Relaxed structures: amorphous Si72Ta28 oxide

A learned potential made each cell by melting and quenching, and set its density. DFT then relaxed only the atoms.

A cell of the glass (O56Si18Ta8), relaxed in r2SCAN:
82
Lattice="10.8934 0 0 0 10.8934 0 0 0 10.8934" pbc="T T T"
O 5.826 0.203 0.053
O 9.96 8.802 0.126
O 3.951 5.716 0.511
O 10.105 2.086 0.551
Si 5.004 6.967 0.564
Si 6.9 10.219 0.793
O 8.415 10.883 0.887
O 4.144 2.108 0.956
O 4.067 8.243 1.041
O 1.428 7.614 1.147
Si 9.593 9.825 1.339
O 7.744 3.047 1.702
O 6.073 6.66 1.752
O 2.191 4.119 1.868
O 0.059 10.465 1.884
Si 3.349 5.255 1.955
Si 2.747 7.978 1.99
O 6.492 9.822 2.315
Ta 3.23 2.585 2.462
O 8.957 8.919 2.519
O 4.478 4.275 2.635
O 1.797 1.375 2.836
O 3.067 6.601 2.814
O 2.337 9.213 2.947
O 7.901 5.302 3.067
Si 7.936 3.669 3.18
Si 6.67 6.35 3.24
Si 7.579 9.167 3.33
Ta 1.151 10.623 3.458
O 9.366 3.077 3.704
O 7.119 7.753 3.909
O 4.248 2.224 4.011
O 6.725 3.275 4.2
O 5.636 5.744 4.338
O 7.869 10.219 4.524
Ta 4.979 3.984 4.659
O 10.584 10.547 4.654
O 2.986 4.476 4.752
O 2.366 10.785 5.025
Si 9.978 3.13 5.202
O 0.708 3.24 5.326
Si 1.739 4.467 5.758
O 9.312 4.47 5.817
O 0.742 5.759 5.829
Ta 8.992 10.865 5.872
O 9.521 1.781 5.989
O 5.024 10.228 6.213
Ta 3.368 0.22 6.492
Si 10.17 5.634 6.533
O 9.388 7.039 6.464
O 4.927 3.866 6.567
O 3.167 2.021 6.788
O 7.412 0.254 6.955
O 9.469 9.547 7.112
O 2.383 4.357 7.269
Si 3.674 3.407 7.518
Si 6.023 10.559 7.481
Si 9.396 8.046 7.734
O 2.326 10.347 7.812
O 10.293 5.166 8.056
O 5.114 0.766 8.249
O 6.108 9.233 8.393
O 10.749 7.88 8.572
O 8.11 7.684 8.672
O 4.056 3.118 9.044
O 9.149 1.799 9.254
Si 6.779 8.206 9.435
Si 2.012 10.602 9.405
O 0.475 3.272 9.505
O 0.642 0.564 9.561
Si 10.538 4.678 9.555
Si 10.645 1.854 9.923
O 5.69 7.113 9.982
O 1.829 9.104 9.969
O 3.211 0.512 10.059
Ta 4.835 1.628 10.055
O 6.561 2.541 10.12
O 9.052 4.417 10.252
O 0.369 5.884 10.344
Ta 0.503 7.808 10.385
Ta 8.335 2.763 10.794
O 7.196 8.891 10.826

A cell of the glass (O53Si19Ta6), relaxed in r2SCAN:
78
Lattice="10.7252 0 0 0 10.7252 0 0 0 10.7252" pbc="T T T"
O 7.953 1.144 0.242
Si 8.472 2.693 0.207
Si 2.577 3.693 0.318
Si 0.637 6.127 0.428
O 4.204 8.253 0.538
Ta 6.643 10.504 0.457
O 9.996 2.846 0.697
Si 5.674 7.566 0.736
O 3.955 4.268 0.887
Si 0.426 1.806 1.061
O 7.566 3.575 1.215
O 1.782 2.678 1.286
O 6.65 8.778 1.305
O 1.155 7.31 1.484
O 10.321 5.545 1.572
O 5.491 6.319 1.733
O 6.044 0.648 2.171
Si 4.588 5.048 2.154
O 0.081 1 2.383
Si 0.128 6.704 2.636
O 3.528 10.355 2.757
O 5.495 3.997 2.941
Ta 7.384 3.894 3.134
O 3.388 5.54 3.108
O 9.617 7.539 3.215
Si 4.957 0.26 3.283
O 7.764 5.709 3.422
O 8.895 2.703 3.461
O 1.085 9.867 3.799
Si 0.578 0.696 3.872
O 1.011 6.22 3.897
O 2.984 8.041 3.902
Si 2.676 9.604 3.941
Si 2.59 6.505 4.092
Si 8.434 6.993 4.183
O 5.505 9.753 4.184
O 4.519 1.504 4.265
O 1.83 1.666 4.276
O 7.528 8.255 4.523
O 6.975 3.071 4.849
O 10.141 0.923 4.945
Si 3.161 1.282 5.134
Ta 8.436 1.837 5.142
O 7.548 0.181 5.218
Si 6.722 9.493 5.189
O 3.056 10.378 5.353
O 8.974 6.313 5.53
O 2.946 6.189 5.634
O 3.123 2.168 6.49
O 6.269 9.117 6.672
O 8.862 2.56 6.833
Si 9.088 6.494 7.121
O 10.44 7.364 7.328
Ta 3.288 6.241 7.447
O 9.279 5.027 7.742
O 5.04 6.62 7.654
O 2.827 4.514 7.847
O 7.857 7.248 7.797
Ta 2.102 2.643 8.029
Si 9.402 3.471 8.055
O 0.298 3.161 8.155
O 1.714 0.787 8.288
O 2.103 7.405 8.353
Ta 6.279 8.199 8.392
Si 0.533 7.774 8.639
O 4.488 8.968 8.748
O 0.312 9.342 8.939
O 8.53 3.155 9.373
O 7.019 9.605 9.492
Si 1.219 10.559 9.5
O 2.885 2.785 9.726
O 0.013 6.842 9.861
O 6.224 7.106 10.028
Si 3.966 9.446 10.184
O 2.443 9.879 10.27
O 4.887 0.027 10.602
O 0.446 0.759 10.553
O 1.673 4.996 10.661

A cell of the glass (O56Si18Ta8), relaxed in r2SCAN:
82
Lattice="10.8934 0 0 0 10.8934 0 0 0 10.8934" pbc="T T T"
O 4.406 4.575 0
O 7.08 5.13 0.061
O 1.853 5.332 0.065
O 7.222 0.835 0.234
O 9.716 10.632 0.173
O 7.896 7.448 0.471
Si 0.428 5.345 0.848
Si 6.317 7.57 0.91
O 6.098 2.986 1.226
Ta 0.538 10.461 1.219
Si 6.376 1.42 1.462
O 2.48 10.593 1.467
O 0.284 3.999 1.745
O 0.031 6.627 1.749
O 4.955 0.693 1.763
O 5.701 6.43 1.925
O 5.942 8.798 1.947
O 2.839 2.294 2.013
O 0.379 1.196 2.092
Si 3.407 0.782 2.216
O 0.137 9.087 2.455
O 7.233 1.302 2.903
Ta 1.287 2.932 2.921
Si 10.79 7.579 3.073
Ta 5.204 7.614 3.387
O 2.178 4.369 3.697
O 3.146 0.57 3.818
O 3.733 6.569 3.823
O 9.324 7.627 3.845
O 0.975 7.005 4.096
O 4.278 9.166 4.147
O 6.721 7.343 4.489
O 7.801 9.713 4.463
Ta 7.388 0.601 4.622
O 0.488 2.538 4.633
Si 8.114 8.11 4.811
Si 3.182 10.169 4.793
Ta 2.302 5.9 5.034
O 1.704 9.601 5.164
O 5.86 0.963 5.576
O 8.647 1.259 5.808
O 1.031 4.761 6.001
Si 0.626 3.208 6.128
O 3.771 5.463 6.23
O 3.683 10.678 6.236
O 2.214 7.358 6.361
O 8.27 8.068 6.417
Si 1.383 8.709 6.514
O 10.71 8.383 6.693
Si 4.882 0.611 6.88
O 10.111 3.044 6.939
O 1.764 2.411 6.96
O 7.383 3.118 7.045
Si 8.746 2.234 7.162
O 4.268 1.923 7.6
Si 4.405 6.063 7.583
Si 9.368 8.43 7.586
O 5.729 5.157 7.743
O 4.953 7.635 7.66
O 1.794 9.504 7.849
O 5.705 10.526 7.838
Si 2.76 2.195 8.205
Si 6.828 4.106 8.212
O 9.198 9.87 8.285
O 8.662 1.483 8.598
O 8.134 4.964 8.634
O 9.207 7.358 8.799
O 3.399 5.921 8.858
Ta 5.329 8.939 8.994
O 2.3 0.904 9.057
O 2.71 3.438 9.228
Si 2.208 10.193 9.225
O 6.212 3.257 9.455
O 3.72 9.663 9.593
O 7.044 9.513 9.697
Ta 8.386 10.858 9.781
Si 3.082 4.818 10
Ta 8.545 6.109 10.095
O 5.458 7.654 10.413
O 1.144 9.84 10.367
O 10.12 5.298 10.644
Si 5.924 4.01 10.886

A cell of the glass (O53Si19Ta6), relaxed in r2SCAN:
78
Lattice="10.7252 0 0 0 10.7252 0 0 0 10.7252" pbc="T T T"
O 1.621 8.739 0.178
Si 9.494 2.767 0.285
O 9.258 4.375 0.448
O 1.125 4.997 0.585
Si 9.079 7.865 0.669
O 5.827 2.441 1
Ta 7.526 5.174 1.251
O 0.993 0.189 1.513
Si 4.272 5.97 1.519
O 10.078 8.841 1.481
Si 0.913 9.297 1.509
O 9.768 2.011 1.696
O 8.354 6.8 1.689
O 1.585 2.72 1.988
Si 1.698 4.356 1.965
O 5.796 5.643 1.96
O 3.867 7.466 1.956
O 3.243 4.844 2.093
Si 0.5 1.538 2.248
O 7.518 3.723 2.48
Si 6.325 2.601 2.554
O 1.717 8.724 2.797
O 6.951 1.146 2.858
Si 3.204 8.208 3.223
O 0.903 4.833 3.313
O 5.207 3.008 3.633
O 4.137 9.439 3.683
O 0.282 1.181 3.831
O 8.897 10.159 3.798
Si 7.568 0.371 4.108
O 3.148 7.133 4.4
Si 9.828 0.483 4.673
O 6.392 10.302 4.836
O 4.123 0.987 4.936
O 2.169 3.128 4.868
Si 1.074 4.377 4.874
Si 4.765 10.244 4.938
O 8.5 1.413 5.017
Ta 4.009 2.918 5.172
O 4.178 4.837 5.382
O 10.391 3.953 5.523
Si 3.229 6.128 5.654
O 1.707 5.551 5.791
O 10.4 10.567 6.053
O 4.525 9.451 6.328
O 7.593 4.006 6.575
O 3.719 6.973 6.922
O 4.16 2.556 7.029
Ta 9.234 3.761 7.053
O 9.412 1.971 7.679
Ta 10.3 0.258 7.88
Ta 4.681 8.353 7.866
O 1.149 1.326 8.147
O 9.582 5.071 8.409
O 6.211 9.364 8.545
Si 4.363 2.85 8.61
O 1.207 4.1 8.631
O 5.669 6.878 8.619
O 0.607 9.462 8.56
O 4.708 4.414 8.661
O 8.713 10.334 8.759
O 3.218 8.841 8.904
O 1.384 6.919 8.966
Si 1.42 2.588 9.129
O 5.648 2.043 9.17
Si 1.663 8.501 9.314
O 3.02 2.47 9.479
Si 5.353 5.597 9.513
Ta 0.271 5.55 9.647
Si 7.398 9.775 9.566
O 0.149 2.407 10.196
O 8.112 2.276 10.324
O 6.739 5.127 10.265
O 9.939 6.954 10.392
Si 6.574 1.737 10.453
O 6.747 0.145 10.574
O 4.247 5.975 10.633
O 7.913 8.598 10.561

A cell of the glass (O56Si18Ta8), relaxed in r2SCAN:
82
Lattice="10.8934 0 0 0 10.8934 0 0 0 10.8934" pbc="T T T"
O 5.811 5.189 0.002
O 1.802 8.299 0.035
O 9.185 4.407 0.235
O 6.776 7.655 0.219
Si 9.464 10.573 0.19
O 6.726 2.629 0.505
Si 2.621 6.942 0.524
O 6.179 10.814 0.598
Si 5.717 6.582 0.81
O 4.202 7.194 0.873
O 2.074 1.156 1.297
O 0.194 2.943 1.292
Si 9.817 3.863 1.635
O 1.817 6.409 1.821
O 9.432 10.741 1.823
Si 5.945 10.633 2.206
O 10.34 5.203 2.382
O 6.214 6.373 2.375
O 4.487 0.323 2.545
O 8.808 2.932 2.521
Ta 1.415 2.277 2.709
O 5.952 9.124 2.818
O 7.089 0.696 2.88
Si 0.967 5.525 2.871
Ta 8.94 1.084 3.097
O 1.732 4.114 3.114
O 10.86 1.542 3.579
Ta 6.384 7.511 3.839
Si 3.706 0.438 3.934
O 2.857 1.805 3.905
O 8.107 8.234 4.045
O 2.607 10.137 4.147
O 0.797 6.259 4.276
O 8.933 0.044 4.678
O 4.577 7.334 4.766
O 4.773 0.334 5.166
O 6.668 6.129 5.268
Si 0.643 7.085 5.628
Ta 8.858 9.283 5.569
Si 2.011 9.708 5.584
O 10.14 7.91 5.667
O 1.892 8.115 5.65
O 0.535 10.296 5.916
O 4.566 4.187 6.183
Ta 4.981 6.151 6.164
O 7.123 8.967 6.245
Si 4.337 0.24 6.736
O 2.923 10.337 6.761
O 0.678 6.197 6.96
O 9.315 10.198 7.249
O 4.132 1.734 7.258
O 3.351 5.967 7.305
Si 3.858 3.323 7.397
Si 10.869 10.613 7.436
O 5.504 7.429 7.508
O 2.191 3.428 7.633
Si 6.241 8.88 7.612
O 5.319 10.201 7.607
O 0.382 1.266 7.679
Si 0.935 2.629 8.38
Ta 1.96 6.326 8.441
O 10.535 3.598 8.546
O 2.496 8.118 8.537
O 0.531 9.605 8.594
O 4.627 3.809 8.754
O 7.7 4.233 8.845
O 7.178 8.938 8.903
O 6.238 1.69 9.265
Ta 9.513 5.025 9.41
O 0.218 5.974 9.448
O 8.595 6.74 9.434
Si 1.806 9.199 9.546
O 1.545 2.174 9.813
Ta 6.221 3.64 9.787
Si 7.92 8.073 10.046
O 2.495 10.604 9.97
O 2.664 5.882 10.184
O 8.431 0.749 10.466
O 0.075 0.123 10.733
Si 1.547 0.83 10.7
Si 6.86 1.161 10.661
O 9.048 9.056 10.715

A cell of the glass (O56Si18Ta8), relaxed in r2SCAN:
82
Lattice="10.8934 0 0 0 10.8934 0 0 0 10.8934" pbc="T T T"
O 9.532 6.195 0.129
Si 5.378 0.403 0.354
O 10.037 1.398 0.363
O 7.466 7.854 0.494
Si 7.995 6.346 0.645
O 10.619 3.962 0.705
Si 7.489 9.383 1.028
O 5.971 9.95 1.006
O 3.461 7.127 1.052
O 10.847 9.462 1.222
O 5.487 1.638 1.394
Si 10.432 2.546 1.467
O 0.941 2.151 2.133
O 7.795 6.048 2.265
O 8.107 9.565 2.496
O 9.272 2.572 2.641
Si 3.013 7.177 2.617
O 1.583 7.917 2.632
Si 0.706 9.25 2.66
Si 4.907 2.045 2.842
O 4.659 3.663 2.985
O 3.49 1.357 3.092
O 1.557 10.506 3.117
O 2.868 5.697 3.205
O 4.045 7.867 3.683
Ta 1.676 1.416 3.772
O 10.459 9.055 3.804
Si 7.58 6.403 3.863
O 5.87 1.637 4.089
Si 9.262 1.94 4.165
O 8.401 0.563 4.314
O 2.02 3.419 4.274
O 6.008 6.259 4.318
Ta 8.773 9.57 4.33
Ta 3.545 4.332 4.359
O 7.878 7.902 4.405
O 10.765 1.492 4.487
O 8.563 5.464 4.725
Si 4.835 7.214 4.958
O 8.76 2.995 5.297
O 2.142 1.204 5.639
Si 5.253 1.687 5.603
O 4.369 3.072 5.656
O 3.955 5.99 5.748
O 4.639 0.199 5.914
Si 8.95 4.471 5.941
O 5.191 8.44 5.945
O 9.201 9.612 6.255
O 10.469 4.704 6.48
O 6.398 1.914 6.731
Si 5.023 9.808 6.857
O 0.407 0.037 7.142
Si 1.495 1.241 7.106
O 7.964 4.76 7.219
O 2.126 4.83 7.43
Si 9.855 10.351 7.538
O 0.76 2.619 7.563
Si 0.617 4.228 7.646
O 6.412 10.275 7.569
Ta 3.965 5.418 7.855
O 5.72 6.161 7.857
O 8.89 0.721 8.013
O 3.93 9.489 8.017
O 2.666 0.887 8.18
Ta 7.075 1.082 8.275
O 4.884 3.961 8.556
Ta 6.769 4.681 8.702
O 10.037 9.561 8.945
O 7.294 2.908 8.997
O 10.882 4.727 9.08
O 3.418 6.283 9.405
Ta 2.811 10.31 9.414
O 6.101 0.776 9.869
O 1.13 0.016 10.034
O 2.29 8.524 10.024
O 7.168 5.428 10.421
Si 10.801 5.242 10.63
Si 2.563 7.038 10.582
Ta 10.268 10.505 10.659
O 3.841 0.058 10.819
O 1.24 6.144 10.887
O 8.368 10.223 10.87
